Relaxed surfaces of ZrTaCN (P4/mmm)

Miller indices refer to the conventional cell with roughly a = 3.2 Å, c = 4.5 Å. A slab's termination, or an adsorbate's site, needn't be the most stable one. Unless it was free, the lattice is the bulk crystal's, which may come from another functional.

A (001) slab (2 C, 2 N, 2 Ta and 2 Zr atoms), relaxed in r2SCAN with the first 4 atoms held:
8
Lattice="3.1888 0 0 0 3.1888 0 0 0 21.8378" pbc="T T F"
N 1.594 1.594 6.248
Zr 0 0 6.358
C 0 0 8.529
Ta 1.594 1.594 8.529
Zr 0 0 10.785
N 1.594 1.594 10.832
Ta 1.594 1.594 12.942
C 0 0 13.157

A (001) slab with H added as an adsorbate (8 C, 1 H, 8 N, 8 Ta and 8 Zr atoms), relaxed in r2SCAN with the first 16 atoms held:
33
Lattice="6.3776 0 0 0 6.3776 0 0 0 21.8378" pbc="T T F"
N 1.594 1.594 6.248
N 4.783 1.594 6.248
N 1.594 4.783 6.248
N 4.783 4.783 6.248
Zr 0 0 6.358
Zr 3.189 0 6.358
Zr 0 3.189 6.358
Zr 3.189 3.189 6.358
C 0 0 8.529
C 3.189 0 8.529
Ta 1.594 1.594 8.529
Ta 4.783 1.594 8.529
C 0 3.189 8.529
C 3.189 3.189 8.529
Ta 1.594 4.783 8.529
Ta 4.783 4.783 8.529
Zr 0.018 0.018 10.791
Zr 3.171 0.018 10.791
N 1.594 1.594 10.771
Zr 0.018 3.171 10.791
Zr 3.171 3.171 10.791
N 4.783 1.594 10.872
N 1.594 4.783 10.872
N 4.783 4.783 10.881
Ta 4.783 4.783 12.948
Ta 4.783 1.594 12.981
Ta 1.594 4.783 12.981
Ta 1.594 1.594 13.232
C 3.195 3.195 13.162
C 6.372 3.195 13.162
C 3.195 6.372 13.162
C 6.372 6.372 13.162
H 1.594 1.594 15.001

A (001) slab with H added as an adsorbate (8 C, 1 H, 8 N, 8 Ta and 8 Zr atoms), relaxed in r2SCAN with the first 16 atoms held:
33
Lattice="6.3776 0 0 0 6.3776 0 0 0 21.8378" pbc="T T F"
C 0 0 6.168
C 3.189 0 6.168
C 0 3.189 6.168
C 3.189 3.189 6.168
Ta 1.594 1.594 6.396
Ta 4.783 1.594 6.396
Ta 1.594 4.783 6.396
Ta 4.783 4.783 6.396
Zr 0 0 8.529
Zr 3.189 0 8.529
N 1.594 1.594 8.529
N 4.783 1.594 8.529
Zr 0 3.189 8.529
Zr 3.189 3.189 8.529
N 1.594 4.783 8.529
N 4.783 4.783 8.529
C 0 0 10.834
C 3.189 0 10.827
Ta 1.55 1.55 10.781
Ta 4.827 1.55 10.781
C 0 3.189 10.827
C 3.189 3.189 10.819
Ta 1.55 4.827 10.781
Ta 4.827 4.827 10.781
Zr 3.189 3.189 12.947
Zr 3.189 0 12.99
N 1.605 1.605 13.036
N 4.772 1.605 13.036
Zr 0 3.189 12.99
N 1.605 4.772 13.036
N 4.772 4.772 13.035
Zr 6.377 6.377 13.165
H 0.001 0.001 15.117

A (001) slab with H added as an adsorbate (8 C, 1 H, 8 N, 8 Ta and 8 Zr atoms), relaxed in r2SCAN with the first 16 atoms held:
33
Lattice="6.3776 0 0 0 6.3776 0 0 0 21.8378" pbc="T T F"
C 0 0 6.168
C 3.189 0 6.168
C 0 3.189 6.168
C 3.189 3.189 6.168
Ta 1.594 1.594 6.396
Ta 4.783 1.594 6.396
Ta 1.594 4.783 6.396
Ta 4.783 4.783 6.396
Zr 0 0 8.529
Zr 3.189 0 8.529
N 1.594 1.594 8.529
N 4.783 1.594 8.529
Zr 0 3.189 8.529
Zr 3.189 3.189 8.529
N 1.594 4.783 8.529
N 4.783 4.783 8.529
Ta 1.545 1.594 10.773
Ta 4.832 1.594 10.773
C 3.189 3.191 10.808
Ta 1.562 4.783 10.784
Ta 4.816 4.783 10.784
C 3.189 6.375 10.808
C 0 3.195 10.866
C 0 6.371 10.866
Zr 3.189 0.018 12.948
Zr 3.189 3.17 12.948
N 1.663 4.783 12.925
N 4.714 4.783 12.925
N 1.587 1.594 13.117
N 4.79 1.594 13.117
Zr 0 3.24 13.114
Zr 0 6.327 13.114
H 0 4.783 14.696
